Relaxed structures: EuSi2 on ZnTe(110)

The contact is strained to fit the semiconductor's face, in one or more orientations, and the learned potential PET-MAD chose the terminations. DFT then relaxed each cell, with the semiconductor's middle held.

A periodic cell with two interfaces (Eu38Si60Te51Zn48), relaxed in r2SCAN:
197
Lattice="8.6474 0 0 0 12.2293 0 0.125 -5.5145 48.5638" pbc="T T T"
Zn 4.324 0 1.081
Zn 8.647 0 1.081
Te 2.162 1.529 1.081
Te 6.486 1.529 1.081
Zn 4.324 6.115 1.081
Zn 8.647 6.115 1.081
Te 2.162 7.643 1.081
Te 6.486 7.643 1.081
Zn 2.162 3.057 3.243
Zn 6.486 3.057 3.243
Te 4.324 4.586 3.243
Te 8.647 4.586 3.243
Zn 2.162 9.172 3.243
Zn 6.486 9.172 3.243
Te 4.324 10.701 3.243
Te 8.647 10.701 3.243
Zn 4.324 0 5.405
Zn 8.647 0 5.405
Te 2.162 1.529 5.405
Te 6.486 1.529 5.405
Zn 4.324 6.115 5.405
Zn 8.647 6.115 5.405
Te 2.162 7.643 5.405
Te 6.486 7.643 5.405
Zn 2.162 3.129 7.539
Zn 6.485 3.166 7.483
Te 4.317 4.669 7.598
Te 8.654 4.668 7.598
Te 4.326 10.614 7.559
Te 8.645 10.614 7.558
Zn 2.162 9.066 7.714
Zn 6.485 9.057 7.73
Te 6.485 1.443 9.502
Zn 0.097 -0.018 9.632
Zn 4.226 -0.018 9.632
Te 2.161 1.583 9.656
Zn 4.309 6.252 9.781
Zn 8.662 6.251 9.78
Te 6.485 7.741 10.067
Te 2.162 7.764 10.057
Zn 6.483 3.378 11.131
Te 0.074 4.423 11.842
Te 4.245 4.424 11.842
Te 4.334 -0.84 12.162
Te 8.633 -0.84 12.162
Eu 2.16 1.611 12.907
Eu 6.482 9.361 13.76
Eu 2.159 9.497 13.791
Eu 6.483 0.911 14.065
Eu 6.482 5.129 14.133
Eu 2.158 5.205 14.191
Si 4.29 3.015 15.288
Si 8.671 3.015 15.289
Si 4.329 7.225 15.259
Si 8.633 7.225 15.261
Si 4.333 -1.026 15.415
Si 8.63 -1.025 15.416
Si 4.327 5.115 16.527
Si 8.634 5.115 16.529
Si 4.305 1.021 16.616
Si 8.654 1.021 16.619
Si 4.326 9.188 16.62
Si 8.632 9.188 16.622
Eu 2.156 -1.018 17.712
Eu 6.48 -1.02 17.746
Eu 2.156 3.055 17.684
Eu 6.481 3.052 17.689
Eu 2.156 7.163 17.684
Eu 6.48 7.156 17.691
Si 4.324 1.015 18.933
Si 8.636 1.015 18.936
Si 4.317 5.112 18.873
Si 8.642 5.111 18.875
Si 4.318 9.166 18.944
Si 8.641 9.167 18.946
Si 2.158 1.027 20.033
Si 2.157 5.11 19.999
Si 6.478 5.108 19.999
Si 2.156 9.167 20.044
Si 6.479 9.158 20.049
Si 6.478 1.032 20.051
Eu 4.317 -1.019 21.234
Eu 8.64 -1.019 21.239
Eu 4.316 3.07 21.211
Eu 8.642 3.07 21.216
Eu 4.316 7.132 21.231
Eu 8.641 7.132 21.233
Si 2.158 1.023 22.343
Si 2.159 5.107 22.315
Si 6.474 5.105 22.315
Si 6.474 1.023 22.355
Si 2.159 9.172 22.353
Si 6.475 9.174 22.356
Si 2.159 3.07 23.542
Si 6.474 3.071 23.545
Si 2.159 -1.018 23.576
Si 6.474 -1.017 23.578
Si 2.161 7.135 23.568
Si 6.472 7.135 23.565
Eu 4.315 1.025 24.686
Eu 8.642 1.023 24.669
Eu 4.316 5.107 24.669
Eu 8.641 5.114 24.651
Eu 4.316 9.174 24.694
Eu 8.641 9.17 24.676
Si 2.161 3.075 25.848
Si 6.472 3.077 25.849
Si 2.16 -1.029 25.884
Si 6.475 -1.025 25.884
Si 2.156 7.14 25.879
Si 6.476 7.136 25.875
Si 8.641 3.087 26.907
Si 4.317 -1.013 27.013
Si 8.642 -1.023 26.966
Si 4.315 3.074 26.975
Si 4.316 7.131 27.003
Si 8.638 7.137 26.982
Eu 2.157 -3.064 28.216
Eu 6.475 -3.065 28.198
Eu 2.155 1.032 28.176
Eu 6.478 1.035 28.168
Eu 2.162 5.101 28.19
Eu 6.473 5.098 28.183
Si 8.643 3.081 29.206
Si 4.307 -1.042 29.343
Si 8.634 -1.03 29.281
Si 4.316 3.08 29.3
Si 4.32 7.123 29.337
Si 8.645 7.13 29.308
Si 8.643 1.066 30.406
Si 8.643 5.07 30.498
Si 4.339 -3.088 30.639
Si 8.619 -3.077 30.594
Si 4.312 1.053 30.578
Si 4.313 5.074 30.591
Eu 6.512 -0.962 31.633
Eu 2.082 -1.019 31.714
Eu 6.589 3.058 31.818
Eu 6.513 7.02 31.817
Eu 2.04 3.081 31.864
Eu 2.159 7.126 31.892
Zn 4.33 1.073 32.984
Te 8.511 0.667 33.67
Te 8.697 5.256 34.094
Te 4.415 5.722 34.199
Te 2.147 -2.761 34.462
Zn 3.998 -0.864 34.462
Zn 4.313 2.977 34.599
Zn 8.63 2.797 35.303
Zn 2.396 6.918 35.528
Eu 6.951 -0.61 36.181
Te 2.356 2.457 36.466
Te 6.293 2.525 36.496
Te 6.878 -3.891 36.565
Zn 3.987 0.327 36.588
Zn 0.276 6.494 36.589
Zn 4.974 6.538 36.63
Eu 2.164 -3.019 37.79
Te 0.152 -0.78 38.727
Te 4.512 -0.993 38.835
Zn 2.294 3.718 38.797
Zn 6.779 -2.477 38.923
Zn 6.527 3.693 38.875
Te 8.727 5.163 38.85
Te 4.428 5.319 38.865
Te 2.266 -3.925 40.938
Te 2.312 2.147 40.943
Te 6.636 -4.005 41.024
Zn 0.142 0.606 40.986
Zn 4.452 0.578 40.988
Te 6.602 2.122 40.984
Zn 0.181 6.723 41.03
Zn 4.399 6.81 41.082
Zn 2.287 -2.457 43.159
Zn 6.611 -2.457 43.159
Te 0.125 -0.929 43.159
Te 4.449 -0.929 43.159
Zn 2.287 3.657 43.159
Zn 6.611 3.657 43.159
Te 0.125 5.186 43.159
Te 4.449 5.186 43.159
Te 2.287 -3.986 45.321
Te 6.611 -3.986 45.321
Zn 0.125 0.6 45.321
Zn 4.449 0.6 45.321
Te 2.287 2.129 45.321
Te 6.611 2.129 45.321
Zn 0.125 6.715 45.321
Zn 4.449 6.715 45.321
Zn 2.287 -2.457 47.483
Zn 6.611 -2.457 47.483
Te 0.125 -0.929 47.483
Te 4.449 -0.929 47.483
Zn 2.287 3.657 47.483
Zn 6.611 3.657 47.483
Te 0.125 5.186 47.483
Te 4.449 5.186 47.483

A periodic cell with two interfaces (Eu40Si60Te51Zn48), relaxed in r2SCAN:
199
Lattice="0 6.1147 0 -17.2949 0 0 4.4062 -1.0181 49.2595" pbc="T T T"
Zn -12.971 0 1.081
Zn -8.647 0 1.081
Zn -4.324 0 1.081
Zn 0 0 1.081
Te -15.133 1.529 1.081
Te -10.809 1.529 1.081
Te -6.486 1.529 1.081
Te -2.162 1.529 1.081
Zn -15.133 3.057 3.243
Zn -10.809 3.057 3.243
Zn -6.486 3.057 3.243
Zn -2.162 3.057 3.243
Te -12.971 4.586 3.243
Te -8.647 4.586 3.243
Te -4.324 4.586 3.243
Te 0 4.586 3.243
Zn -12.971 0 5.405
Zn -8.647 0 5.405
Zn -4.324 0 5.405
Zn 0 0 5.405
Te -15.133 1.529 5.405
Te -10.809 1.529 5.405
Te -6.486 1.529 5.405
Te -2.162 1.529 5.405
Zn -15.152 3.137 7.49
Te -8.612 4.556 7.539
Te -0.041 4.597 7.542
Zn -10.772 3.046 7.587
Zn -2.219 3.036 7.608
Te -12.943 4.591 7.557
Te -4.345 4.598 7.615
Zn -6.447 2.979 7.668
Te -15.136 1.542 9.645
Zn -8.613 -0.112 9.702
Zn -0.125 0.044 9.673
Zn -12.884 0.059 9.669
Te -10.772 1.595 9.822
Te -2.222 1.58 9.814
Zn -4.285 -0.138 9.914
Te -6.457 1.484 9.913
Zn -15.13 3.691 11.088
Te -0.042 4.698 11.842
Te -8.668 4.467 11.879
Te -13.104 4.956 11.969
Zn -11.126 3.268 12.071
Zn -2.18 2.969 12.15
Zn -6.161 3.092 12.193
Te -4.172 4.713 12.197
Eu -8.769 1.341 12.723
Eu -15.668 0.959 13.186
Te -1.269 1.968 14.408
Te -11.417 2.057 14.405
Te -6.396 2.041 14.673
Zn -15.031 4.998 15.519
Eu -12.038 4.758 16.718
Eu -0.646 4.792 16.657
Eu -3.51 1.782 16.781
Eu -6.331 4.832 16.805
Eu -14.984 1.801 16.921
Eu -9.176 1.832 16.86
Si -0.587 1.735 18.032
Si -12.093 1.761 18.037
Si -14.985 4.812 18.014
Si -3.461 4.824 17.993
Si -9.21 4.86 18.001
Si -6.332 1.762 18.103
Si -10.663 0.246 19.222
Si -4.89 0.233 19.244
Si 0.845 0.223 19.227
Si -13.524 3.296 19.232
Si -7.764 3.328 19.244
Si -2.009 3.292 19.206
Eu -13.549 0.239 20.389
Eu -2.017 0.235 20.389
Eu -7.777 0.252 20.409
Eu -10.656 3.31 20.391
Eu -4.891 3.304 20.404
Eu 0.863 3.295 20.39
Si -10.664 0.249 21.56
Si -4.888 0.243 21.576
Si 0.861 0.245 21.565
Si -13.552 3.31 21.565
Si -7.776 3.317 21.574
Si -2.015 3.306 21.553
Si -14.987 1.773 22.707
Si -9.222 1.783 22.704
Si -3.447 1.775 22.714
Si -12.105 4.833 22.702
Si -6.331 4.839 22.72
Si -0.572 4.829 22.713
Eu -12.105 1.781 23.861
Eu -6.333 1.781 23.868
Eu -0.573 1.777 23.871
Eu -14.989 4.835 23.869
Eu -9.219 4.842 23.866
Eu -3.45 4.833 23.877
Si -14.989 1.78 25.017
Si -9.219 1.784 25.01
Si -3.45 1.776 25.025
Si -12.105 4.842 25.009
Si -6.332 4.835 25.024
Si -0.571 4.835 25.024
Si -10.665 3.313 26.149
Si -2.011 0.247 26.182
Si -13.548 0.254 26.161
Si -7.775 0.256 26.157
Si -4.892 3.304 26.174
Si 0.863 3.305 26.173
Eu -4.893 0.249 27.324
Eu -10.665 0.258 27.299
Eu 0.867 0.252 27.32
Eu -13.549 3.316 27.305
Eu -7.778 3.31 27.302
Eu -2.014 3.307 27.327
Si -10.669 3.32 28.449
Si -2.008 0.245 28.491
Si -13.551 0.264 28.465
Si -7.779 0.258 28.457
Si -4.895 3.315 28.479
Si 0.866 3.313 28.48
Si -12.103 1.791 29.594
Si -6.341 1.785 29.6
Si -0.568 1.778 29.623
Si -9.222 4.839 29.579
Si -3.453 4.834 29.641
Si 2.314 4.841 29.613
Eu -9.234 1.787 30.746
Eu -3.455 1.777 30.796
Eu 2.325 1.792 30.784
Eu -12.104 4.85 30.753
Eu -6.352 4.846 30.774
Eu -0.561 4.827 30.808
Si -12.084 1.805 31.92
Si -6.389 1.784 31.917
Si -0.548 1.781 31.949
Si -9.251 4.842 31.901
Si 2.34 4.84 31.941
Si -3.449 4.808 31.968
Si -10.669 0.238 33.1
Si 0.927 0.249 33.143
Si -4.894 0.266 33.117
Si -7.85 3.339 33.127
Si -13.504 3.346 33.166
Si -2.029 3.269 33.237
Eu -1.889 0.188 34.215
Eu -5.018 3.256 34.166
Eu -13.488 0.329 34.304
Eu -7.848 0.305 34.272
Eu 0.923 3.232 34.285
Eu -10.665 3.272 34.33
Zn -4.762 -0.219 35.553
Zn 0.194 5.129 36.666
Te -6.309 1.823 36.81
Eu -2.523 3.704 36.806
Te -10.728 0.709 36.916
Te 2.22 0.78 37.174
Te -2.115 0.663 37.393
Zn -12.874 -0.445 37.81
Eu -6.321 5.019 38.034
Zn -10.756 1.93 39.285
Te 0.071 3.718 39.403
Zn 2.186 2.152 39.454
Te -12.867 3.643 39.464
Te -8.672 3.573 39.518
Zn -6.424 2.169 39.61
Zn -1.878 1.982 39.666
Te -4.127 3.522 39.722
Te -6.444 0.458 41.616
Te -10.758 0.563 41.625
Te 2.256 0.567 41.634
Zn -12.89 5.114 41.689
Zn -8.676 5.055 41.671
Zn 0.15 5.06 41.662
Te -2.02 0.476 41.764
Zn -4.209 5.15 41.75
Zn -10.727 2.039 43.855
Zn -6.403 2.039 43.855
Zn -2.079 2.039 43.855
Zn 2.244 2.039 43.855
Te -12.889 3.568 43.855
Te -8.565 3.568 43.855
Te -4.241 3.568 43.855
Te 0.083 3.568 43.855
Te -10.727 0.511 46.017
Te -6.403 0.511 46.017
Te -2.079 0.511 46.017
Te 2.244 0.511 46.017
Zn -12.889 5.097 46.017
Zn -8.565 5.097 46.017
Zn -4.241 5.097 46.017
Zn 0.083 5.097 46.017
Zn -10.727 2.039 48.179
Zn -6.403 2.039 48.179
Zn -2.079 2.039 48.179
Zn 2.244 2.039 48.179
Te -12.889 3.568 48.179
Te -8.565 3.568 48.179
Te -4.241 3.568 48.179
Te 0.083 3.568 48.179

A periodic cell with two interfaces (Eu21Si33Te36Zn33), relaxed in r2SCAN:
123
Lattice="0 6.1147 0 -12.9711 0 0 -4.8851 -3.0444 41.6791" pbc="T T T"
Zn -12.971 0 1.081
Zn -8.647 0 1.081
Zn -4.324 0 1.081
Te -10.809 1.529 1.081
Te -6.486 1.529 1.081
Te -2.162 1.529 1.081
Zn -10.809 3.057 3.243
Zn -6.486 3.057 3.243
Zn -2.162 3.057 3.243
Te -12.971 4.586 3.243
Te -8.647 4.586 3.243
Te -4.324 4.586 3.243
Zn -12.971 0 5.405
Zn -8.647 0 5.405
Zn -4.324 0 5.405
Te -10.809 1.529 5.405
Te -6.486 1.529 5.405
Te -2.162 1.529 5.405
Te -12.959 4.529 7.536
Zn -10.725 3.032 7.605
Zn -6.471 3.041 7.627
Zn -2.225 3.054 7.587
Te -8.613 4.614 7.555
Te -4.333 4.608 7.602
Zn -12.903 0.425 9.159
Zn -8.649 0.095 9.692
Zn -4.237 -0.053 9.818
Te -6.405 1.548 9.836
Te -2.143 1.599 9.791
Te -10.784 1.678 9.847
Te -8.682 4.569 11.725
Zn -6.547 2.988 12.105
Te -4.296 4.741 12.201
Eu -3.218 1.62 12.934
Eu -11.547 4.22 12.962
Te -12.74 1.231 13.272
Eu -7.138 -0.45 14.225
Si -6.474 2.601 14.497
Zn -13.662 2.61 15.336
Si -5.066 1.292 15.735
Si -9.501 4.305 15.798
Eu -3.963 4.333 15.844
Eu -10.627 1.28 15.899
Si -2.803 1.289 16.015
Si -11.789 4.361 16.054
Si -8.437 -0.276 17.336
Si -6.16 -0.19 17.322
Eu -7.314 2.825 17.379
Eu -13.79 -0.226 17.614
Si -12.663 2.781 17.641
Si -14.924 2.883 17.624
Si -9.365 1.269 18.932
Si -5.226 4.387 18.886
Eu -4.088 1.318 18.988
Eu -10.51 4.354 18.999
Si -11.605 1.278 19.091
Si -2.984 4.404 19.074
Si -8.425 2.821 20.534
Si -6.175 2.845 20.519
Si -12.666 -0.236 20.583
Eu -7.301 -0.235 20.555
Si -14.919 -0.144 20.586
Eu -13.787 2.852 20.582
Eu -4.087 4.36 22.04
Eu -10.522 1.31 22.113
Si -5.206 1.294 22.111
Si -11.598 4.377 22.082
Si -2.958 1.308 22.171
Si -9.352 4.376 22.163
Si -14.877 2.95 23.514
Eu -13.788 -0.211 23.602
Si -12.639 2.933 23.599
Si -8.406 -0.159 23.742
Si -6.117 -0.221 23.713
Eu -7.286 2.81 23.682
Si -11.675 1.323 25.043
Si -5.029 4.278 25.117
Eu -10.651 -1.679 25.279
Eu -3.725 1.125 25.367
Si -9.431 1.27 25.426
Si -15.731 4.063 25.369
Si -13.431 1.337 26.549
Eu -7.097 -0.259 26.638
Si -6.031 2.779 26.617
Si -14.242 -0.856 26.808
Si -8.351 2.868 26.778
Zn -9.348 -1.704 28.328
Eu -10.8 1.372 28.385
Te -16.129 -0.117 28.506
Eu -14.741 2.967 28.774
Eu -6.7 2.31 29.508
Te -11.634 -1.578 29.564
Te -7.244 -0.806 29.717
Te -13.493 1.596 31.737
Zn -11.331 -0.077 31.819
Te -9.287 1.694 31.813
Te -4.867 1.61 32.001
Zn -7.165 0.183 32.194
Zn -15.627 0.305 32.331
Zn -13.469 2.985 34.021
Te -15.66 -1.567 34.116
Te -11.405 -1.476 34.072
Te -7.105 -1.537 34.138
Zn -9.307 3.052 34.079
Zn -4.916 3.113 34.148
Zn -15.694 0.013 36.275
Zn -11.371 0.013 36.275
Zn -7.047 0.013 36.275
Te -13.532 1.542 36.275
Te -9.209 1.542 36.275
Te -4.885 1.542 36.275
Te -15.694 -1.516 38.436
Te -11.371 -1.516 38.436
Te -7.047 -1.516 38.436
Zn -13.532 3.07 38.436
Zn -9.209 3.07 38.436
Zn -4.885 3.07 38.436
Zn -15.694 0.013 40.598
Zn -11.371 0.013 40.598
Zn -7.047 0.013 40.598
Te -13.532 1.542 40.598
Te -9.209 1.542 40.598
Te -4.885 1.542 40.598
